Relaxed structures from a DFT study of CF3CHO adsorbed on Rh(111)

They can include metastable forms and reference structures, such as a clean host or a free molecule. Learned potentials proposed many of the starting structures, and made any amorphous part.

A slab (C2F3HORh64), relaxed in rev-vdW-DF2 with the first 32 atoms held:
71
Lattice="10.7803 0 0 -5.3901 9.336 0 0 0 25" pbc="T T F"
Rh 0 1.556 6
Rh 2.695 1.556 6
Rh 5.39 1.556 6
Rh 8.085 1.556 6
Rh -1.347 3.89 6
Rh 1.347 3.89 6
Rh 4.043 3.89 6
Rh 6.738 3.89 6
Rh -2.695 6.224 6
Rh 0 6.224 6
Rh 2.695 6.224 6
Rh 5.39 6.224 6
Rh -4.043 8.558 6
Rh -1.348 8.558 6
Rh 1.348 8.558 6
Rh 4.043 8.558 6
Rh 1.347 0.778 8.2
Rh 4.043 0.778 8.2
Rh 6.738 0.778 8.2
Rh 9.433 0.778 8.2
Rh 0 3.112 8.2
Rh 2.695 3.112 8.2
Rh 5.39 3.112 8.2
Rh 8.085 3.112 8.2
Rh -1.347 5.446 8.2
Rh 1.347 5.446 8.2
Rh 4.043 5.446 8.2
Rh 6.738 5.446 8.2
Rh -2.695 7.78 8.2
Rh 0 7.78 8.2
Rh 2.695 7.78 8.2
Rh 5.39 7.78 8.2
Rh 2.696 0.004 10.364
Rh 5.392 0 10.373
Rh 10.768 0.004 10.368
Rh 1.341 2.336 10.366
Rh 4.061 2.323 10.402
Rh 6.734 2.332 10.358
Rh 9.403 2.322 10.401
Rh -0.004 4.67 10.363
Rh 2.689 4.67 10.362
Rh 5.386 4.671 10.36
Rh 8.08 4.671 10.362
Rh -1.349 7.008 10.361
Rh 1.342 7.006 10.362
Rh 4.034 7.011 10.367
Rh 6.732 7.008 10.363
Rh 2.682 9.335 10.369
Rh -0.01 1.567 12.531
Rh 2.686 1.563 12.533
Rh -1.345 3.909 12.529
Rh 1.34 3.897 12.53
Rh 4.022 3.915 12.53
Rh 6.728 3.95 12.519
Rh -2.698 6.239 12.528
Rh -0.01 6.233 12.526
Rh 2.683 6.228 12.527
Rh 5.382 6.237 12.525
Rh -4.049 8.571 12.529
Rh -1.378 8.558 12.524
Rh 4.056 8.557 12.531
Rh 5.387 1.605 12.585
Rh 8.059 1.592 12.598
Rh 1.347 8.529 12.614
O 6.719 1.335 14.263
C 1.245 9.307 14.534
H 0.254 9.041 14.947
F 3.577 9.092 15.189
C 2.283 8.846 15.553
F 2.168 7.517 15.776
F 7.49 0.141 16.739

A slab (C2F3HORh64), relaxed in rev-vdW-DF2 with the first 32 atoms held:
71
Lattice="10.7803 0 0 -5.3901 9.336 0 0 0 25" pbc="T T F"
Rh 0 1.556 6
Rh 2.695 1.556 6
Rh 5.39 1.556 6
Rh 8.085 1.556 6
Rh -1.347 3.89 6
Rh 1.347 3.89 6
Rh 4.043 3.89 6
Rh 6.738 3.89 6
Rh -2.695 6.224 6
Rh 0 6.224 6
Rh 2.695 6.224 6
Rh 5.39 6.224 6
Rh -4.043 8.558 6
Rh -1.348 8.558 6
Rh 1.348 8.558 6
Rh 4.043 8.558 6
Rh 1.347 0.778 8.2
Rh 4.043 0.778 8.2
Rh 6.738 0.778 8.2
Rh 9.433 0.778 8.2
Rh 0 3.112 8.2
Rh 2.695 3.112 8.2
Rh 5.39 3.112 8.2
Rh 8.085 3.112 8.2
Rh -1.347 5.446 8.2
Rh 1.347 5.446 8.2
Rh 4.043 5.446 8.2
Rh 6.738 5.446 8.2
Rh -2.695 7.78 8.2
Rh 0 7.78 8.2
Rh 2.695 7.78 8.2
Rh 5.39 7.78 8.2
Rh 2.689 0.001 10.362
Rh 5.386 0.003 10.36
Rh 8.08 0.002 10.362
Rh 10.776 0.001 10.363
Rh -1.349 2.34 10.361
Rh 1.342 2.338 10.362
Rh 4.034 2.342 10.367
Rh 6.732 2.34 10.363
Rh -2.694 4.672 10.364
Rh 0.002 4.668 10.373
Rh 2.683 4.666 10.369
Rh 5.378 4.671 10.368
Rh -1.329 6.99 10.402
Rh 1.344 7 10.358
Rh 4.013 6.99 10.401
Rh 6.731 7.004 10.366
Rh -0.01 1.565 12.526
Rh 2.683 1.559 12.527
Rh 5.382 1.568 12.525
Rh 8.082 1.571 12.528
Rh -1.378 3.89 12.524
Rh 4.056 3.888 12.531
Rh 6.732 3.903 12.529
Rh -2.704 6.231 12.533
Rh 5.38 6.235 12.531
Rh -4.05 8.564 12.53
Rh -1.368 8.583 12.53
Rh 1.338 8.618 12.519
Rh 4.045 8.577 12.53
Rh 1.347 3.861 12.614
Rh -0.002 6.272 12.586
Rh 2.669 6.259 12.598
O 1.332 6.001 14.263
C 1.249 4.636 14.534
H 0.259 4.372 14.95
F 3.583 4.419 15.18
C 2.289 4.176 15.55
F 2.173 2.847 15.774
F 2.113 4.808 16.736

A slab (C2F3HORh64), relaxed in rev-vdW-DF2 with the first 32 atoms held:
71
Lattice="10.7803 0 0 -5.3901 9.336 0 0 0 25" pbc="T T F"
Rh 0 1.556 6
Rh 2.695 1.556 6
Rh 5.39 1.556 6
Rh 8.085 1.556 6
Rh -1.347 3.89 6
Rh 1.347 3.89 6
Rh 4.043 3.89 6
Rh 6.738 3.89 6
Rh -2.695 6.224 6
Rh 0 6.224 6
Rh 2.695 6.224 6
Rh 5.39 6.224 6
Rh -4.043 8.558 6
Rh -1.348 8.558 6
Rh 1.348 8.558 6
Rh 4.043 8.558 6
Rh 1.347 0.778 8.2
Rh 4.043 0.778 8.2
Rh 6.738 0.778 8.2
Rh 9.433 0.778 8.2
Rh 0 3.112 8.2
Rh 2.695 3.112 8.2
Rh 5.39 3.112 8.2
Rh 8.085 3.112 8.2
Rh -1.347 5.446 8.2
Rh 1.347 5.446 8.2
Rh 4.043 5.446 8.2
Rh 6.738 5.446 8.2
Rh -2.695 7.78 8.2
Rh 0 7.78 8.2
Rh 2.695 7.78 8.2
Rh 5.39 7.78 8.2
Rh 2.686 0.008 10.368
Rh 5.381 0.002 10.365
Rh 8.073 0.007 10.364
Rh 10.772 0.013 10.358
Rh 1.34 2.346 10.369
Rh 4.033 2.339 10.362
Rh 6.731 2.341 10.366
Rh -1.351 2.36 10.396
Rh -2.696 4.671 10.37
Rh -0.002 4.67 10.355
Rh 2.681 4.67 10.369
Rh 5.378 4.671 10.369
Rh -4.044 7.003 10.356
Rh -1.347 6.999 10.374
Rh 1.324 6.993 10.394
Rh 4.024 7.002 10.366
Rh -0.008 1.538 12.521
Rh 2.694 1.552 12.532
Rh 5.387 1.558 12.529
Rh 8.073 1.563 12.532
Rh 4.046 3.891 12.534
Rh 6.718 3.894 12.53
Rh 2.71 6.242 12.525
Rh 5.381 6.236 12.526
Rh -2.747 6.255 12.517
Rh -4.059 8.564 12.526
Rh -1.362 8.573 12.531
Rh 1.331 8.566 12.527
Rh 4.035 8.566 12.526
Rh -1.348 3.906 12.579
Rh 1.389 3.867 12.624
Rh -0.012 6.207 12.593
O -0.512 4.962 14.267
C 0.633 4.214 14.534
H 0.371 3.224 14.953
F 1.996 6.124 15.185
C 1.548 4.886 15.554
F 2.634 4.115 15.789
F 0.904 5.056 16.734

A slab (C2F3HORh64), relaxed in rev-vdW-DF2 with the first 32 atoms held:
71
Lattice="10.7803 0 0 -5.3901 9.336 0 0 0 25" pbc="T T F"
Rh 0 1.556 6
Rh 2.695 1.556 6
Rh 5.39 1.556 6
Rh 8.085 1.556 6
Rh -1.347 3.89 6
Rh 1.347 3.89 6
Rh 4.043 3.89 6
Rh 6.738 3.89 6
Rh -2.695 6.224 6
Rh 0 6.224 6
Rh 2.695 6.224 6
Rh 5.39 6.224 6
Rh -4.043 8.558 6
Rh -1.348 8.558 6
Rh 1.348 8.558 6
Rh 4.043 8.558 6
Rh 1.347 0.778 8.2
Rh 4.043 0.778 8.2
Rh 6.738 0.778 8.2
Rh 9.433 0.778 8.2
Rh 0 3.112 8.2
Rh 2.695 3.112 8.2
Rh 5.39 3.112 8.2
Rh 8.085 3.112 8.2
Rh -1.347 5.446 8.2
Rh 1.347 5.446 8.2
Rh 4.043 5.446 8.2
Rh 6.738 5.446 8.2
Rh -2.695 7.78 8.2
Rh 0 7.78 8.2
Rh 2.695 7.78 8.2
Rh 5.39 7.78 8.2
Rh 0.001 0.011 10.372
Rh 2.691 0.026 10.389
Rh 5.386 0.007 10.363
Rh 8.085 0.006 10.364
Rh -1.343 2.336 10.369
Rh 1.339 2.335 10.356
Rh 4.031 2.335 10.372
Rh 6.737 2.338 10.368
Rh -2.689 4.668 10.357
Rh 0.016 4.658 10.392
Rh 2.688 4.668 10.372
Rh 5.383 4.671 10.358
Rh -4.045 7.018 10.365
Rh -1.349 7.008 10.368
Rh 1.345 7.005 10.364
Rh 4.038 7.011 10.366
Rh 5.393 1.561 12.533
Rh 8.064 1.56 12.532
Rh -1.38 3.911 12.523
Rh 4.075 3.914 12.513
Rh 6.732 3.902 12.526
Rh -2.699 6.227 12.527
Rh -0.002 6.231 12.532
Rh 2.691 6.239 12.531
Rh 5.386 6.228 12.526
Rh -4.046 8.535 12.524
Rh -1.349 8.569 12.527
Rh 1.337 8.562 12.53
Rh 4.027 8.556 12.533
Rh -0.054 1.534 12.619
Rh 2.673 1.572 12.601
Rh 1.344 3.885 12.583
O 1.827 2.632 14.266
C 0.607 2.011 14.534
H -0.119 2.733 14.955
F -3.804 9.216 15.184
C 0.733 0.881 15.552
F 10.304 0.321 15.783
F 1.196 1.355 16.734
